Relaxed surfaces of Nb2B (I4/mcm)

Miller indices refer to the conventional cell with roughly a = 5.8 Å, c = 5.0 Å. A slab's termination, or an adsorbate's site, needn't be the most stable one. Unless it was free, the lattice is the bulk crystal's, which may come from another functional.

A (001) slab (8 B and 16 Nb atoms), relaxed in RPBE with the first 13 atoms held:
24
Lattice="5.8269 0 0 0 5.8269 0 0 0 24.6729" pbc="T T F"
B 0 0 6.756
Nb 1.946 0.989 7.396
Nb 4.838 1.946 7.396
Nb 0.989 3.881 7.396
Nb 3.881 4.838 7.396
B 0 0 8.566
B 2.913 2.913 8.658
Nb 3.891 0.978 9.85
Nb 0.978 1.936 9.85
Nb 4.849 3.891 9.85
Nb 1.936 4.849 9.85
B 0 0 11.086
B 2.913 2.913 11.086
Nb 1.94 0.991 12.317
Nb 4.836 1.94 12.317
Nb 0.991 3.887 12.317
Nb 3.887 4.836 12.317
B 0 0 13.494
B 2.913 2.913 13.613
Nb 3.903 0.966 14.771
Nb 0.966 1.924 14.771
Nb 4.861 3.903 14.771
Nb 1.924 4.861 14.771
B 2.913 2.913 15.418

A (001) slab with O added as an adsorbate (16 B, 32 Nb and 1 O atoms), relaxed in RPBE with the first 26 atoms held:
49
Lattice="5.8269 5.8269 0 -5.8269 5.8269 0 0 0 24.6729" pbc="T T F"
B 0 0 6.756
B 0 5.827 6.756
Nb -0.989 1.946 7.396
Nb 0.989 3.881 7.396
Nb -1.946 4.838 7.396
Nb 3.881 4.838 7.396
Nb -3.881 6.816 7.396
Nb 1.946 6.816 7.396
Nb -0.989 7.773 7.396
Nb 0.989 9.708 7.396
B 0 0 8.566
B 0 5.827 8.566
B -2.913 2.913 8.658
B 2.913 2.913 8.658
Nb 0.978 1.936 9.85
Nb -0.978 3.891 9.85
Nb -3.891 4.849 9.85
Nb 1.936 4.849 9.85
Nb -1.936 6.805 9.85
Nb 3.891 6.805 9.85
Nb 0.978 7.762 9.85
Nb -0.978 9.718 9.85
B 0 0 11.086
B -2.913 2.913 11.086
B 2.913 2.913 11.086
B 0 5.827 11.086
Nb -0.987 1.939 12.321
Nb 1.006 3.868 12.324
Nb -1.959 4.821 12.324
Nb 3.888 4.84 12.321
Nb -3.888 6.814 12.321
Nb 1.959 6.833 12.324
Nb -1.006 7.786 12.324
Nb 0.987 9.715 12.321
B 0 5.827 13.101
B 0 0 13.488
B -2.913 2.914 13.628
B 2.914 2.914 13.628
Nb 0.966 1.917 14.774
Nb -0.959 3.951 14.805
Nb -3.91 4.862 14.774
Nb 1.877 4.868 14.805
Nb -1.876 6.787 14.805
Nb 3.911 6.793 14.774
Nb 0.96 7.704 14.805
Nb -0.965 9.738 14.774
B -2.913 2.914 15.417
B 2.914 2.914 15.418
O 0.001 5.828 15.539

A (001) slab (16 B and 32 Nb atoms), relaxed in RPBE with the first 26 atoms held:
48
Lattice="5.8269 5.8269 0 -5.8269 5.8269 0 0 0 24.6729" pbc="T T F"
B 0 0 6.756
B 0 5.827 6.756
Nb -0.989 1.946 7.396
Nb 0.989 3.881 7.396
Nb -1.946 4.838 7.396
Nb 3.881 4.838 7.396
Nb -3.881 6.816 7.396
Nb 1.946 6.816 7.396
Nb -0.989 7.773 7.396
Nb 0.989 9.708 7.396
B 0 0 8.566
B 0 5.827 8.566
B -2.913 2.913 8.658
B 2.913 2.913 8.658
Nb 0.978 1.936 9.85
Nb -0.978 3.891 9.85
Nb -3.891 4.849 9.85
Nb 1.936 4.849 9.85
Nb -1.936 6.805 9.85
Nb 3.891 6.805 9.85
Nb 0.978 7.762 9.85
Nb -0.978 9.718 9.85
B 0 0 11.086
B -2.913 2.913 11.086
B 2.913 2.913 11.086
B 0 5.827 11.086
Nb -0.99 1.941 12.318
Nb 0.99 3.886 12.318
Nb -1.941 4.837 12.318
Nb 3.886 4.837 12.318
Nb -3.886 6.818 12.318
Nb 1.941 6.817 12.318
Nb -0.99 7.768 12.318
Nb 0.991 9.713 12.318
B 0 0 13.495
B 0 5.827 13.496
B -2.913 2.914 13.615
B 2.914 2.914 13.615
Nb 0.964 1.925 14.771
Nb -0.966 3.906 14.771
Nb -3.902 4.864 14.771
Nb 1.923 4.861 14.771
Nb -1.922 6.794 14.772
Nb 3.903 6.791 14.771
Nb 0.967 7.749 14.772
Nb -0.963 9.73 14.771
B -2.913 2.914 15.419
B 2.914 2.914 15.419

A (101) slab (6 B and 12 Nb atoms), relaxed in RPBE with the first 6 atoms held:
18
Lattice="4.8055 0 0 -1.2729 4.6339 0 0 0 24.8271" pbc="T T F"
Nb 3.126 0.05 11.161
B 1.909 2.208 11.471
Nb -0.493 2.81 11.781
Nb 0.779 0.635 13.046
B 3.182 1.238 13.356
Nb 1.965 3.395 13.666
Nb 0.646 1.944 7.51
Nb 3.044 0.051 7.995
B -0.453 4.052 8
Nb 2.987 2.547 9.256
B 0.515 3.295 9.473
Nb 0.678 0.781 9.92
Nb -0.392 2.664 14.908
B 4.576 0.151 15.354
Nb 2.105 0.898 15.571
Nb 2.047 3.395 16.832
B -0.534 4.027 16.827
Nb -0.36 1.501 17.317

A (101) slab (6 B and 12 Nb atoms), relaxed in RPBE with the first 9 atoms held:
18
Lattice="4.8055 0 0 -1.2729 4.6339 0 0 0 24.8271" pbc="T T F"
Nb 0.646 1.944 6.26
Nb 3.044 0.051 6.745
B -0.453 4.052 6.75
Nb 2.987 2.547 8.006
B 0.515 3.295 8.223
Nb 0.678 0.781 8.67
Nb 3.126 0.05 9.911
B 1.909 2.208 10.221
Nb -0.493 2.81 10.531
Nb 0.727 0.632 11.799
B 3.071 1.301 11.981
Nb 1.965 3.44 12.439
Nb -0.404 2.649 13.637
B 4.585 0.143 14.119
Nb 2.104 0.903 14.303
Nb 2.034 3.393 15.572
B -0.532 4.019 15.56
Nb -0.363 1.506 16.061

A (101) slab with O added as an adsorbate (18 B, 36 Nb and 1 O atoms), relaxed in RPBE with the first 27 atoms held:
55
Lattice="-6.0784 4.6339 0 -2.2598 -9.2678 0 0 0 24.8271" pbc="T T F"
Nb -7.693 -2.69 6.26
Nb -2.887 -2.69 6.26
Nb -4.16 1.944 6.26
Nb -5.294 -4.583 6.745
Nb -6.567 0.051 6.745
Nb -1.761 0.051 6.745
B -7.518 -5.216 6.75
B -2.713 -5.216 6.75
B -3.985 -0.582 6.75
Nb -4.079 -6.721 8.006
Nb -5.352 -2.087 8.006
Nb -0.546 -2.087 8.006
B -6.55 -5.973 8.223
B -1.745 -5.973 8.223
B -3.018 -1.339 8.223
Nb -7.66 -3.853 8.67
Nb -2.855 -3.853 8.67
Nb -4.127 0.781 8.67
Nb -5.212 -4.583 9.911
Nb -6.485 0.05 9.911
Nb -1.679 0.05 9.911
B -6.429 -2.426 10.221
B -1.623 -2.426 10.221
B -2.896 2.208 10.221
Nb -2.753 -6.458 10.531
Nb -4.026 -1.824 10.531
Nb -5.299 2.81 10.531
Nb -7.614 -4.003 11.805
Nb -2.799 -4.003 11.795
Nb -4.072 0.631 11.801
B -5.262 -3.337 11.979
B -6.535 1.299 11.984
B -1.726 1.303 11.984
Nb -5.1 -5.84 12.426
Nb -6.379 -1.209 12.434
Nb -1.567 -1.198 12.439
Nb -3.946 -1.979 13.643
Nb -5.213 2.649 13.642
Nb -2.654 -6.612 13.672
B -3.783 -4.478 14.068
B -5.033 0.144 14.116
B -0.231 0.148 14.144
Nb -6.238 -3.741 14.264
Nb -1.431 -3.742 14.31
Nb -2.704 0.892 14.298
Nb -5.052 -5.891 15.533
B -2.865 -5.175 15.497
Nb -1.509 -1.269 15.563
B -4.063 -0.613 15.557
B -5.342 4.016 15.56
Nb -6.287 -1.285 15.72
Nb -3.888 -3.165 16.052
Nb -5.148 1.474 16.069
Nb -2.493 -7.765 16.191
O -7.236 -2.18 17.223

A (101) slab with O added as an adsorbate (18 B, 36 Nb and 1 O atoms), relaxed in RPBE with the first 27 atoms held:
55
Lattice="-6.0784 4.6339 0 -2.2598 -9.2678 0 0 0 24.8271" pbc="T T F"
Nb -7.693 -2.69 6.26
Nb -2.887 -2.69 6.26
Nb -4.16 1.944 6.26
Nb -5.294 -4.583 6.745
Nb -6.567 0.051 6.745
Nb -1.761 0.051 6.745
B -7.518 -5.216 6.75
B -2.713 -5.216 6.75
B -3.985 -0.582 6.75
Nb -4.079 -6.721 8.006
Nb -5.352 -2.087 8.006
Nb -0.546 -2.087 8.006
B -6.55 -5.973 8.223
B -1.745 -5.973 8.223
B -3.018 -1.339 8.223
Nb -7.66 -3.853 8.67
Nb -2.855 -3.853 8.67
Nb -4.127 0.781 8.67
Nb -5.212 -4.583 9.911
Nb -6.485 0.05 9.911
Nb -1.679 0.05 9.911
B -6.429 -2.426 10.221
B -1.623 -2.426 10.221
B -2.896 2.208 10.221
Nb -2.753 -6.458 10.531
Nb -4.026 -1.824 10.531
Nb -5.299 2.81 10.531
Nb -7.598 -3.999 11.801
Nb -2.811 -4.005 11.801
Nb -4.071 0.629 11.792
B -5.26 -3.347 12.008
B -6.545 1.304 11.967
B -1.715 1.296 11.987
Nb -5.09 -5.838 12.426
Nb -1.565 -1.195 12.436
Nb -6.377 -1.193 12.455
Nb -5.201 2.64 13.598
Nb -2.646 -6.614 13.672
Nb -3.952 -1.977 13.662
B -3.764 -4.489 14.132
B -0.208 0.134 14.117
B -5.026 0.177 14.091
Nb -6.227 -3.773 14.316
Nb -1.466 -3.66 14.285
Nb -2.687 0.882 14.297
B -4.089 -0.593 15.549
B -5.311 3.914 15.514
Nb -5 -5.972 15.552
B -2.784 -5.19 15.579
Nb -1.469 -1.213 15.605
Nb -6.345 -1.117 15.592
Nb -2.416 -7.848 16.101
Nb -4.086 -3.172 16.082
Nb -5.133 1.514 16.068
O -6.291 -2.924 16.507

A (101) slab (18 B and 36 Nb atoms), relaxed in RPBE with the first 27 atoms held:
54
Lattice="-6.0784 4.6339 0 -2.2598 -9.2678 0 0 0 24.8271" pbc="T T F"
Nb -7.693 -2.69 6.26
Nb -2.887 -2.69 6.26
Nb -4.16 1.944 6.26
Nb -5.294 -4.583 6.745
Nb -6.567 0.051 6.745
Nb -1.761 0.051 6.745
B -7.518 -5.216 6.75
B -2.713 -5.216 6.75
B -3.985 -0.582 6.75
Nb -4.079 -6.721 8.006
Nb -5.352 -2.087 8.006
Nb -0.546 -2.087 8.006
B -6.55 -5.973 8.223
B -1.745 -5.973 8.223
B -3.018 -1.339 8.223
Nb -7.66 -3.853 8.67
Nb -2.855 -3.853 8.67
Nb -4.127 0.781 8.67
Nb -5.212 -4.583 9.911
Nb -6.485 0.05 9.911
Nb -1.679 0.05 9.911
B -6.429 -2.426 10.221
B -1.623 -2.426 10.221
B -2.896 2.208 10.221
Nb -2.753 -6.458 10.531
Nb -4.026 -1.824 10.531
Nb -5.299 2.81 10.531
Nb -7.61 -4.002 11.799
Nb -2.805 -4.002 11.799
Nb -4.078 0.632 11.799
B -5.267 -3.332 11.98
B -6.54 1.302 11.98
B -1.734 1.302 11.98
Nb -5.101 -5.827 12.439
Nb -6.373 -1.193 12.439
Nb -1.568 -1.193 12.439
Nb -2.664 -6.617 13.637
Nb -3.936 -1.983 13.638
Nb -5.209 2.651 13.638
B -3.754 -4.489 14.117
B -5.026 0.145 14.118
B -0.221 0.145 14.117
Nb -6.234 -3.73 14.303
Nb -1.429 -3.731 14.303
Nb -2.701 0.903 14.303
Nb -5.031 -5.874 15.569
B -2.79 -5.247 15.56
Nb -6.304 -1.24 15.568
Nb -1.498 -1.24 15.568
B -4.064 -0.611 15.558
B -5.336 4.022 15.559
Nb -2.619 -7.764 16.062
Nb -3.892 -3.13 16.063
Nb -5.165 1.504 16.063

A (001) slab with CO added as an adsorbate (16 B, 1 C, 32 Nb and 1 O atoms), relaxed in RPBE with the first 26 atoms held:
50
Lattice="5.8269 5.8269 0 -5.8269 5.8269 0 0 0 24.6729" pbc="T T F"
B 0 0 6.756
B 0 5.827 6.756
Nb -0.989 1.946 7.396
Nb 0.989 3.881 7.396
Nb -1.946 4.838 7.396
Nb 3.881 4.838 7.396
Nb -3.881 6.816 7.396
Nb 1.946 6.816 7.396
Nb -0.989 7.773 7.396
Nb 0.989 9.708 7.396
B 0 0 8.566
B 0 5.827 8.566
B -2.913 2.913 8.658
B 2.913 2.913 8.658
Nb 0.978 1.936 9.85
Nb -0.978 3.891 9.85
Nb -3.891 4.849 9.85
Nb 1.936 4.849 9.85
Nb -1.936 6.805 9.85
Nb 3.891 6.805 9.85
Nb 0.978 7.762 9.85
Nb -0.978 9.718 9.85
B 0 0 11.086
B -2.913 2.913 11.086
B 2.913 2.913 11.086
B 0 5.827 11.086
Nb -0.984 1.947 12.323
Nb 0.986 3.898 12.312
Nb -1.944 4.84 12.317
Nb 3.906 4.848 12.337
Nb -3.889 6.813 12.341
Nb 1.94 6.81 12.314
Nb -0.984 7.762 12.307
Nb 0.988 9.71 12.321
B -0.006 5.835 13.489
B 2.901 2.913 13.594
B -5.8 5.836 13.583
B 2.906 8.741 13.587
Nb 0.957 1.958 14.819
Nb -0.985 3.935 14.763
Nb -3.909 4.83 14.845
Nb 1.89 4.842 14.782
Nb -1.888 6.809 14.774
Nb 3.87 6.792 14.777
Nb 0.974 7.725 14.776
Nb -0.95 9.695 14.767
C 5.726 5.805 15.429
B 2.914 8.729 15.405
B -2.89 8.753 15.405
O -4.844 6.17 16.253

A (101) slab with CO added as an adsorbate (18 B, 1 C, 36 Nb and 1 O atoms), relaxed in RPBE with the first 27 atoms held:
56
Lattice="-6.0784 4.6339 0 -2.2598 -9.2678 0 0 0 24.8271" pbc="T T F"
Nb -7.693 -2.69 6.26
Nb -2.887 -2.69 6.26
Nb -4.16 1.944 6.26
Nb -5.294 -4.583 6.745
Nb -6.567 0.051 6.745
Nb -1.761 0.051 6.745
B -7.518 -5.216 6.75
B -2.713 -5.216 6.75
B -3.985 -0.582 6.75
Nb -4.079 -6.721 8.006
Nb -5.352 -2.087 8.006
Nb -0.546 -2.087 8.006
B -6.55 -5.973 8.223
B -1.745 -5.973 8.223
B -3.018 -1.339 8.223
Nb -7.66 -3.853 8.67
Nb -2.855 -3.853 8.67
Nb -4.127 0.781 8.67
Nb -5.212 -4.583 9.911
Nb -6.485 0.05 9.911
Nb -1.679 0.05 9.911
B -6.429 -2.426 10.221
B -1.623 -2.426 10.221
B -2.896 2.208 10.221
Nb -2.753 -6.458 10.531
Nb -4.026 -1.824 10.531
Nb -5.299 2.81 10.531
Nb -7.619 -4.001 11.776
Nb -2.802 -4.002 11.813
Nb -4.07 0.629 11.8
B -5.271 -3.329 11.958
B -6.536 1.301 11.982
B -1.722 1.29 11.996
Nb -5.08 -5.837 12.431
Nb -1.566 -1.201 12.44
Nb -6.383 -1.196 12.452
Nb -3.949 -1.974 13.633
Nb -5.186 2.641 13.617
Nb -2.666 -6.619 13.68
B -5.021 0.144 14.123
B -0.204 0.143 14.11
B -3.743 -4.48 14.15
Nb -6.232 -3.764 14.22
Nb -1.432 -3.698 14.304
Nb -2.7 0.894 14.31
B -5.332 3.96 15.509
B -2.759 -5.23 15.58
Nb -6.294 -1.283 15.643
Nb -1.489 -1.209 15.576
B -4.061 -0.637 15.576
Nb -5.064 -5.768 15.701
Nb -2.46 -7.821 16.102
Nb -3.98 -3.137 16.125
Nb -5.138 1.536 16.054
C -6.184 -3.242 16.589
O -5.501 -4.168 17.337

A (101) slab with CO added as an adsorbate (18 B, 1 C, 36 Nb and 1 O atoms), relaxed in RPBE with the first 27 atoms held:
56
Lattice="-6.0784 4.6339 0 -2.2598 -9.2678 0 0 0 24.8271" pbc="T T F"
Nb -7.693 -2.69 6.26
Nb -2.887 -2.69 6.26
Nb -4.16 1.944 6.26
Nb -5.294 -4.583 6.745
Nb -6.567 0.051 6.745
Nb -1.761 0.051 6.745
B -7.518 -5.216 6.75
B -2.713 -5.216 6.75
B -3.985 -0.582 6.75
Nb -4.079 -6.721 8.006
Nb -5.352 -2.087 8.006
Nb -0.546 -2.087 8.006
B -6.55 -5.973 8.223
B -1.745 -5.973 8.223
B -3.018 -1.339 8.223
Nb -7.66 -3.853 8.67
Nb -2.855 -3.853 8.67
Nb -4.127 0.781 8.67
Nb -5.212 -4.583 9.911
Nb -6.485 0.05 9.911
Nb -1.679 0.05 9.911
B -6.429 -2.426 10.221
B -1.623 -2.426 10.221
B -2.896 2.208 10.221
Nb -2.753 -6.458 10.531
Nb -4.026 -1.824 10.531
Nb -5.299 2.81 10.531
Nb -7.609 -4.004 11.793
Nb -2.805 -4.001 11.791
Nb -4.076 0.635 11.81
B -5.258 -3.333 11.983
B -6.542 1.294 11.99
B -1.733 1.304 11.973
Nb -5.1 -5.831 12.442
Nb -6.36 -1.198 12.432
Nb -1.572 -1.201 12.454
Nb -2.651 -6.619 13.613
Nb -5.223 2.649 13.638
Nb -3.925 -1.99 13.659
B -3.743 -4.494 14.115
B -5.023 0.147 14.146
B -0.225 0.137 14.121
Nb -1.421 -3.754 14.29
Nb -6.239 -3.737 14.289
Nb -2.683 0.914 14.29
B -2.77 -5.299 15.536
Nb -5.007 -5.863 15.566
Nb -6.307 -1.254 15.599
B -4.056 -0.602 15.565
B -5.336 4.004 15.555
Nb -1.488 -1.252 15.69
Nb -2.62 -7.748 16.053
Nb -3.828 -3.181 16.099
Nb -5.205 1.484 16.128
C -1.047 -3.145 16.824
O -2.146 -2.712 17.42
